Relaxed structures: F-43m GaAs(100) on P63/mmc MoSe2(0001)

6 cells of GaAs(100) on 10 of MoSe2(0001), with [010] along [1-100]; the film is strained by +1.5% and −2.4% in the plane and +0.5% along its normal. The learned potential PET-MAD placed the film on the substrate, for up to three pairs of terminations. DFT then relaxed up to 6 Å on each side of the interface, with the rest of the substrate held and the rest of the film rigid, and the same atoms of each slab alone.

The interface (48 As, 48 Ga, 40 Mo and 80 Se atoms), relaxed in r2SCAN+rVV10:
216
Lattice="0 5.733 0 -16.5498 0 0 0 0 60.48" pbc="T T F"
Se -14.89 0.955 7.002
Se -11.58 0.955 7.002
Se -8.27 0.955 7.002
Se -4.96 0.955 7.002
Se -1.65 0.955 7.002
Se -16.545 3.822 7.002
Se -13.235 3.822 7.002
Se -9.925 3.822 7.002
Se -6.615 3.822 7.002
Se -3.305 3.822 7.002
Mo -16.547 1.91 8.657
Mo -13.237 1.91 8.657
Mo -9.927 1.91 8.657
Mo -6.617 1.91 8.657
Mo -3.307 1.91 8.657
Mo -14.892 4.777 8.657
Mo -11.582 4.777 8.657
Mo -8.272 4.777 8.657
Mo -4.962 4.777 8.657
Mo -1.652 4.777 8.657
Se -14.892 0.954 10.306
Se -11.582 0.954 10.306
Se -8.273 0.954 10.306
Se -4.963 0.954 10.306
Se -1.653 0.954 10.306
Se -16.547 3.821 10.306
Se -13.237 3.821 10.306
Se -9.928 3.821 10.306
Se -6.617 3.821 10.306
Se -3.308 3.821 10.306
Se -13.24 1.911 13.59
Se -9.93 1.911 13.59
Se -6.62 1.911 13.59
Se -3.31 1.911 13.59
Se 0 1.911 13.59
Se -14.895 4.777 13.59
Se -11.585 4.777 13.59
Se -8.275 4.777 13.59
Se -4.965 4.777 13.59
Se -1.655 4.777 13.59
Mo -14.895 0.956 15.25
Mo -11.585 0.956 15.25
Mo -8.275 0.956 15.25
Mo -4.965 0.956 15.25
Mo -1.655 0.956 15.25
Mo -13.24 3.822 15.25
Mo -9.93 3.822 15.25
Mo -6.62 3.822 15.25
Mo -3.31 3.822 15.25
Mo 0 3.822 15.25
Se -13.24 1.911 16.909
Se -9.93 1.911 16.909
Se -6.62 1.911 16.909
Se -3.31 1.911 16.909
Se 0 1.911 16.909
Se -14.895 4.777 16.909
Se -11.585 4.777 16.909
Se -8.275 4.777 16.909
Se -4.965 4.777 16.909
Se -1.655 4.777 16.909
Se -14.895 0.956 20.153
Se -11.585 0.956 20.153
Se -8.275 0.956 20.153
Se -4.965 0.956 20.153
Se -1.655 0.956 20.153
Se -13.24 3.822 20.153
Se -9.93 3.822 20.153
Se -6.62 3.822 20.153
Se -3.31 3.822 20.153
Se 0 3.822 20.153
Mo -13.24 1.911 21.813
Mo -9.93 1.911 21.813
Mo -6.62 1.911 21.813
Mo -3.31 1.911 21.813
Mo 0 1.911 21.813
Mo -14.895 4.777 21.813
Mo -11.585 4.777 21.813
Mo -8.275 4.777 21.813
Mo -4.965 4.777 21.813
Mo -1.655 4.777 21.813
Se -14.895 0.956 23.472
Se -11.585 0.956 23.472
Se -8.275 0.956 23.472
Se -4.965 0.956 23.472
Se -1.655 0.956 23.472
Se -13.24 3.822 23.472
Se -9.93 3.822 23.472
Se -6.62 3.822 23.472
Se -3.31 3.822 23.472
Se 0 3.822 23.472
Se -13.244 1.91 26.696
Se -9.932 1.919 26.691
Se -6.619 1.915 26.701
Se -3.317 1.919 26.69
Se 0 1.922 26.698
Se -14.894 4.785 26.692
Se -11.59 4.784 26.691
Se -8.275 4.788 26.691
Se -4.969 4.78 26.696
Se -1.661 4.791 26.69
Mo -11.585 0.959 28.349
Mo -8.283 0.96 28.35
Mo -1.666 0.97 28.345
Mo -13.242 3.823 28.349
Mo -9.932 3.834 28.344
Mo -3.312 3.826 28.35
Mo -0.003 3.844 28.346
Mo -14.896 0.953 28.355
Mo -4.956 0.951 28.355
Mo -6.625 3.833 28.353
Se -13.24 1.904 30.007
Se -9.934 1.932 30.001
Se -6.612 1.907 30
Se -3.314 1.918 30.011
Se -0.01 1.935 29.995
Se -14.892 4.775 30.009
Se -11.589 4.78 30.009
Se -8.284 4.791 30.004
Se -4.966 4.77 30.011
Se -1.659 4.799 30.002
Ga -6.193 1.914 32.916
Ga -0.624 1.904 32.99
Ga -11.695 1.911 33.112
As -15.593 0.264 33.345
As -10.104 0.261 33.316
As -4.58 0.293 33.311
As -7.777 3.548 33.337
As -2.24 3.529 33.304
As -13.279 3.564 33.334
Ga -14.448 1.917 34.849
Ga -8.92 1.899 34.836
Ga -3.416 1.912 34.827
Ga -11.685 4.777 34.839
Ga -6.169 4.78 34.813
Ga -0.656 4.769 34.82
As -13.059 0.481 36.276
As -7.54 0.472 36.266
As -2.033 0.474 36.257
As -15.837 3.342 36.273
As -10.31 3.335 36.269
As -4.794 3.347 36.258
Ga -11.684 1.91 37.69
Ga -6.167 1.913 37.679
Ga -0.659 1.901 37.683
Ga -14.447 4.775 37.68
Ga -8.926 4.775 37.677
Ga -3.413 4.774 37.675
As -15.824 0.475 39.1
As -10.308 0.475 39.1
As -4.791 0.475 39.1
As -13.066 3.341 39.1
As -7.549 3.341 39.1
As -2.033 3.341 39.1
Ga -14.445 1.908 40.52
Ga -8.928 1.908 40.52
Ga -3.412 1.908 40.52
Ga -11.687 4.775 40.52
Ga -6.17 4.775 40.52
Ga -0.654 4.775 40.52
As -13.066 0.475 41.94
As -7.549 0.475 41.94
As -2.033 0.475 41.94
As -15.824 3.341 41.94
As -10.308 3.341 41.94
As -4.791 3.341 41.94
Ga -11.687 1.908 43.36
Ga -6.17 1.908 43.36
Ga -0.654 1.908 43.36
Ga -14.445 4.775 43.36
Ga -8.928 4.775 43.36
Ga -3.412 4.775 43.36
As -15.824 0.475 44.779
As -10.308 0.475 44.779
As -4.791 0.475 44.779
As -13.066 3.341 44.779
As -7.549 3.341 44.779
As -2.033 3.341 44.779
Ga -14.445 1.908 46.199
Ga -8.928 1.908 46.199
Ga -3.412 1.908 46.199
Ga -11.687 4.775 46.199
Ga -6.17 4.775 46.199
Ga -0.654 4.775 46.199
As -13.066 0.475 47.619
As -7.549 0.475 47.619
As -2.033 0.475 47.619
As -15.824 3.341 47.619
As -10.308 3.341 47.619
As -4.791 3.341 47.619
Ga -11.687 1.908 49.039
Ga -6.17 1.908 49.039
Ga -0.654 1.908 49.039
Ga -14.445 4.775 49.039
Ga -8.928 4.775 49.039
Ga -3.412 4.775 49.039
As -15.819 0.476 50.449
As -10.302 0.476 50.449
As -4.785 0.476 50.449
As -13.071 3.342 50.449
As -7.555 3.342 50.449
As -2.038 3.342 50.449
Ga -14.446 1.911 51.91
Ga -8.93 1.911 51.91
Ga -3.413 1.911 51.91
Ga -11.688 4.777 51.894
Ga -6.172 4.777 51.894
Ga -0.655 4.777 51.894
As -12.851 0.681 53.413
As -7.335 0.681 53.413
As -1.818 0.681 53.413
As -16.042 3.14 53.41
As -10.526 3.14 53.41
As -5.009 3.14 53.41
Ga -14.446 4.777 53.509
Ga -8.929 4.777 53.509
Ga -3.412 4.777 53.509

The strained slab of F-43m GaAs(100) alone (48 As and 48 Ga atoms), relaxed in r2SCAN+rVV10:
96
Lattice="0 5.733 0 -16.5498 0 0 0 0 33.6" pbc="T T F"
Ga -11.689 1.901 6.605
Ga -6.171 1.902 6.604
Ga -0.656 1.901 6.604
As -15.611 0.267 6.746
As -10.094 0.267 6.746
As -4.576 0.268 6.745
As -13.281 3.537 6.745
As -7.763 3.539 6.745
As -2.248 3.538 6.745
Ga -14.445 1.902 8.276
Ga -8.928 1.903 8.275
Ga -3.412 1.903 8.276
Ga -11.686 4.768 8.26
Ga -6.169 4.769 8.26
Ga -0.654 4.768 8.26
As -13.061 0.467 9.708
As -7.545 0.468 9.707
As -2.028 0.468 9.707
As -15.829 3.335 9.708
As -10.312 3.335 9.708
As -4.796 3.336 9.708
Ga -11.687 1.902 11.125
Ga -6.17 1.902 11.125
Ga -0.654 1.901 11.126
Ga -14.445 4.768 11.121
Ga -8.928 4.769 11.121
Ga -3.412 4.768 11.121
As -15.825 0.468 12.541
As -10.308 0.468 12.541
As -4.791 0.468 12.541
As -13.066 3.334 12.541
As -7.55 3.334 12.541
As -2.033 3.334 12.541
Ga -14.445 1.901 13.961
Ga -8.929 1.901 13.961
Ga -3.412 1.901 13.961
Ga -11.687 4.768 13.961
Ga -6.17 4.768 13.961
Ga -0.654 4.768 13.961
As -13.066 0.468 15.381
As -7.55 0.468 15.381
As -2.033 0.468 15.381
As -15.825 3.334 15.381
As -10.308 3.334 15.381
As -4.791 3.334 15.381
Ga -11.687 1.901 16.8
Ga -6.17 1.901 16.8
Ga -0.654 1.901 16.8
Ga -14.445 4.768 16.8
Ga -8.929 4.768 16.8
Ga -3.412 4.768 16.8
As -15.825 0.468 18.22
As -10.308 0.468 18.22
As -4.791 0.468 18.22
As -13.066 3.334 18.22
As -7.55 3.334 18.22
As -2.033 3.334 18.22
Ga -14.445 1.901 19.64
Ga -8.929 1.901 19.64
Ga -3.412 1.901 19.64
Ga -11.687 4.768 19.64
Ga -6.17 4.768 19.64
Ga -0.654 4.768 19.64
As -13.066 0.468 21.06
As -7.55 0.468 21.06
As -2.033 0.468 21.06
As -15.825 3.334 21.06
As -10.308 3.334 21.06
As -4.791 3.334 21.06
Ga -11.687 1.901 22.48
Ga -6.17 1.901 22.48
Ga -0.654 1.901 22.48
Ga -14.445 4.768 22.48
Ga -8.929 4.768 22.48
Ga -3.412 4.768 22.48
As -15.819 0.469 23.89
As -10.302 0.469 23.89
As -4.785 0.469 23.89
As -13.072 3.335 23.89
As -7.555 3.335 23.89
As -2.038 3.335 23.89
Ga -11.689 4.77 25.335
Ga -6.172 4.77 25.335
Ga -0.656 4.77 25.335
Ga -14.447 1.904 25.351
Ga -8.93 1.904 25.351
Ga -3.413 1.904 25.351
As -12.851 0.674 26.854
As -7.335 0.674 26.854
As -1.818 0.674 26.854
As -16.043 3.134 26.851
As -10.526 3.134 26.851
As -5.009 3.134 26.851
Ga -14.446 4.77 26.95
Ga -8.929 4.77 26.95
Ga -3.413 4.77 26.95

The interface (48 As, 48 Ga, 40 Mo and 80 Se atoms), relaxed in r2SCAN+rVV10:
216
Lattice="0 5.733 0 -16.5498 0 0 0 0 64" pbc="T T F"
Se -14.89 0.955 7.262
Se -11.58 0.955 7.262
Se -8.27 0.955 7.262
Se -4.96 0.955 7.262
Se -1.65 0.955 7.262
Se -16.545 3.822 7.262
Se -13.235 3.822 7.262
Se -9.925 3.822 7.262
Se -6.615 3.822 7.262
Se -3.305 3.822 7.262
Mo -16.547 1.91 8.917
Mo -13.237 1.91 8.917
Mo -9.927 1.91 8.917
Mo -6.617 1.91 8.917
Mo -3.307 1.91 8.917
Mo -14.892 4.777 8.917
Mo -11.582 4.777 8.917
Mo -8.272 4.777 8.917
Mo -4.962 4.777 8.917
Mo -1.652 4.777 8.917
Se -14.892 0.954 10.566
Se -11.582 0.954 10.566
Se -8.273 0.954 10.566
Se -4.963 0.954 10.566
Se -1.653 0.954 10.566
Se -16.547 3.821 10.566
Se -13.237 3.821 10.566
Se -9.928 3.821 10.566
Se -6.617 3.821 10.566
Se -3.308 3.821 10.566
Se -13.24 1.911 13.85
Se -9.93 1.911 13.85
Se -6.62 1.911 13.85
Se -3.31 1.911 13.85
Se 0 1.911 13.85
Se -14.895 4.777 13.85
Se -11.585 4.777 13.85
Se -8.275 4.777 13.85
Se -4.965 4.777 13.85
Se -1.655 4.777 13.85
Mo -14.895 0.956 15.51
Mo -11.585 0.956 15.51
Mo -8.275 0.956 15.51
Mo -4.965 0.956 15.51
Mo -1.655 0.956 15.51
Mo -13.24 3.822 15.51
Mo -9.93 3.822 15.51
Mo -6.62 3.822 15.51
Mo -3.31 3.822 15.51
Mo 0 3.822 15.51
Se -13.24 1.911 17.169
Se -9.93 1.911 17.169
Se -6.62 1.911 17.169
Se -3.31 1.911 17.169
Se 0 1.911 17.169
Se -14.895 4.777 17.169
Se -11.585 4.777 17.169
Se -8.275 4.777 17.169
Se -4.965 4.777 17.169
Se -1.655 4.777 17.169
Se -14.895 0.956 20.413
Se -11.585 0.956 20.413
Se -8.275 0.956 20.413
Se -4.965 0.956 20.413
Se -1.655 0.956 20.413
Se -13.24 3.822 20.413
Se -9.93 3.822 20.413
Se -6.62 3.822 20.413
Se -3.31 3.822 20.413
Se 0 3.822 20.413
Mo -13.24 1.911 22.073
Mo -9.93 1.911 22.073
Mo -6.62 1.911 22.073
Mo -3.31 1.911 22.073
Mo 0 1.911 22.073
Mo -14.895 4.777 22.073
Mo -11.585 4.777 22.073
Mo -8.275 4.777 22.073
Mo -4.965 4.777 22.073
Mo -1.655 4.777 22.073
Se -14.895 0.956 23.732
Se -11.585 0.956 23.732
Se -8.275 0.956 23.732
Se -4.965 0.956 23.732
Se -1.655 0.956 23.732
Se -13.24 3.822 23.732
Se -9.93 3.822 23.732
Se -6.62 3.822 23.732
Se -3.31 3.822 23.732
Se 0 3.822 23.732
Se -13.254 1.9 27.016
Se -9.939 1.895 27.009
Se -6.633 1.9 27.014
Se -3.319 1.898 27.009
Se -0.008 1.899 27.02
Se -14.907 4.771 27.018
Se -11.597 4.767 27.007
Se -8.285 4.768 27.011
Se -4.978 4.768 27.007
Se -1.661 4.768 27.013
Mo -14.906 0.944 28.681
Mo -11.593 0.943 28.667
Mo -8.288 0.945 28.674
Mo -4.976 0.942 28.667
Mo -1.666 0.946 28.673
Mo -13.249 3.816 28.669
Mo -9.942 3.806 28.662
Mo -6.629 3.814 28.668
Mo -3.323 3.812 28.662
Mo -0.009 3.81 28.674
Se -13.244 1.907 30.321
Se -9.943 1.9 30.33
Se -6.627 1.903 30.324
Se -3.326 1.906 30.319
Se -0.013 1.899 30.34
Se -14.903 4.764 30.336
Se -11.589 4.764 30.322
Se -8.29 4.761 30.32
Se -4.975 4.767 30.329
Se -1.671 4.762 30.319
As -13.088 0.34 33.41
As -7.7 0.536 33.385
As -2.182 0.54 33.416
Ga -12.169 1.529 35.193
Ga -6.633 1.545 35.195
Ga -1.117 1.544 35.221
Ga -14.217 5.142 35.216
Ga -8.68 5.151 35.184
Ga -3.161 5.156 35.205
As -10.418 0.48 36.547
As -13.197 3.325 36.514
As -7.653 3.353 36.508
As -2.137 3.356 36.519
As -15.935 0.483 36.58
As -4.908 0.472 36.56
Ga -14.56 1.927 37.996
Ga -9.046 1.931 37.965
Ga -3.533 1.933 37.969
Ga -11.789 4.751 37.958
Ga -6.276 4.759 37.982
Ga -0.758 4.757 37.988
As -13.171 0.467 39.387
As -7.663 0.481 39.387
As -2.148 0.482 39.387
As -15.936 3.344 39.414
As -10.419 3.343 39.398
As -4.903 3.343 39.405
Ga -11.798 1.91 40.811
Ga -6.282 1.91 40.811
Ga -0.765 1.91 40.811
Ga -14.556 4.776 40.811
Ga -9.04 4.776 40.811
Ga -3.523 4.776 40.811
As -15.936 0.476 42.231
As -10.419 0.476 42.231
As -4.902 0.476 42.231
As -13.177 3.343 42.231
As -7.661 3.343 42.231
As -2.144 3.343 42.231
Ga -14.556 1.91 43.651
Ga -9.04 1.91 43.651
Ga -3.523 1.91 43.651
Ga -11.798 4.776 43.651
Ga -6.282 4.776 43.651
Ga -0.765 4.776 43.651
As -13.177 0.476 45.07
As -7.661 0.476 45.07
As -2.144 0.476 45.07
As -15.936 3.343 45.07
As -10.419 3.343 45.07
As -4.902 3.343 45.07
Ga -11.798 1.91 46.49
Ga -6.282 1.91 46.49
Ga -0.765 1.91 46.49
Ga -14.556 4.776 46.49
Ga -9.04 4.776 46.49
Ga -3.523 4.776 46.49
As -15.936 0.476 47.91
As -10.419 0.476 47.91
As -4.902 0.476 47.91
As -13.177 3.343 47.91
As -7.661 3.343 47.91
As -2.144 3.343 47.91
Ga -14.556 1.91 49.33
Ga -9.04 1.91 49.33
Ga -3.523 1.91 49.33
Ga -11.798 4.776 49.33
Ga -6.282 4.776 49.33
Ga -0.765 4.776 49.33
As -13.177 0.476 50.749
As -7.661 0.476 50.749
As -2.144 0.476 50.749
As -15.936 3.343 50.749
As -10.419 3.343 50.749
As -4.902 3.343 50.749
Ga -11.809 1.891 52.17
Ga -6.293 1.891 52.17
Ga -0.776 1.891 52.17
Ga -14.551 4.801 52.171
Ga -9.035 4.801 52.171
Ga -3.518 4.801 52.171
As -15.942 0.477 53.633
As -10.425 0.477 53.633
As -4.908 0.477 53.633
As -13.183 3.341 53.588
As -7.666 3.341 53.588
As -2.15 3.341 53.588
Ga -14.901 2.264 54.945
Ga -9.384 2.264 54.945
Ga -3.867 2.264 54.945
Ga -11.461 4.416 54.942
Ga -5.944 4.416 54.942
Ga -0.428 4.416 54.942
As -15.93 3.352 56.733
As -10.413 3.352 56.733
As -4.896 3.352 56.733

The strained slab of F-43m GaAs(100) alone (48 As and 48 Ga atoms), relaxed in r2SCAN+rVV10:
96
Lattice="0 5.733 0 -16.5498 0 0 0 0 38.4" pbc="T T F"
As -13.262 0.562 7.536
As -7.746 0.564 7.536
As -2.229 0.563 7.536
Ga -12.139 1.53 9.323
Ga -6.623 1.531 9.323
Ga -1.106 1.53 9.323
Ga -14.194 5.139 9.322
Ga -8.678 5.14 9.322
Ga -3.161 5.139 9.322
As -13.159 3.344 10.64
As -7.643 3.345 10.64
As -2.126 3.344 10.64
As -15.935 0.458 10.693
As -10.419 0.459 10.693
As -4.902 0.459 10.693
Ga -14.562 1.93 12.093
Ga -9.045 1.931 12.093
Ga -3.529 1.93 12.093
Ga -11.792 4.754 12.118
Ga -6.275 4.755 12.118
Ga -0.759 4.754 12.118
As -13.18 0.479 13.516
As -7.664 0.48 13.516
As -2.147 0.479 13.516
As -15.931 3.338 13.535
As -10.414 3.338 13.535
As -4.898 3.338 13.535
Ga -11.797 1.909 14.941
Ga -6.28 1.909 14.941
Ga -0.764 1.909 14.941
Ga -14.555 4.776 14.941
Ga -9.039 4.776 14.941
Ga -3.522 4.776 14.941
As -15.934 0.476 16.36
As -10.418 0.476 16.36
As -4.901 0.476 16.36
As -13.176 3.342 16.36
As -7.66 3.342 16.36
As -2.143 3.342 16.36
Ga -14.555 1.909 17.78
Ga -9.039 1.909 17.78
Ga -3.522 1.909 17.78
Ga -11.797 4.776 17.78
Ga -6.28 4.776 17.78
Ga -0.764 4.776 17.78
As -13.176 0.476 19.2
As -7.66 0.476 19.2
As -2.143 0.476 19.2
As -15.934 3.342 19.2
As -10.418 3.342 19.2
As -4.901 3.342 19.2
Ga -11.797 1.909 20.62
Ga -6.28 1.909 20.62
Ga -0.764 1.909 20.62
Ga -14.555 4.776 20.62
Ga -9.039 4.776 20.62
Ga -3.522 4.776 20.62
As -15.934 0.476 22.039
As -10.418 0.476 22.039
As -4.901 0.476 22.039
As -13.176 3.342 22.039
As -7.66 3.342 22.039
As -2.143 3.342 22.039
Ga -14.555 1.909 23.459
Ga -9.039 1.909 23.459
Ga -3.522 1.909 23.459
Ga -11.797 4.776 23.459
Ga -6.28 4.776 23.459
Ga -0.764 4.776 23.459
As -13.176 0.476 24.879
As -7.66 0.476 24.879
As -2.143 0.476 24.879
As -15.934 3.342 24.879
As -10.418 3.342 24.879
As -4.901 3.342 24.879
Ga -11.808 1.89 26.299
Ga -6.291 1.89 26.299
Ga -0.775 1.89 26.299
Ga -14.55 4.801 26.301
Ga -9.034 4.801 26.301
Ga -3.517 4.801 26.301
As -13.182 3.34 27.718
As -7.665 3.34 27.718
As -2.149 3.34 27.718
As -15.941 0.477 27.763
As -10.424 0.477 27.763
As -4.907 0.477 27.763
Ga -14.899 2.263 29.075
Ga -9.383 2.263 29.075
Ga -3.866 2.263 29.075
Ga -11.46 4.415 29.071
Ga -5.943 4.415 29.071
Ga -0.427 4.415 29.071
As -15.928 3.352 30.862
As -10.412 3.352 30.862
As -4.895 3.352 30.862
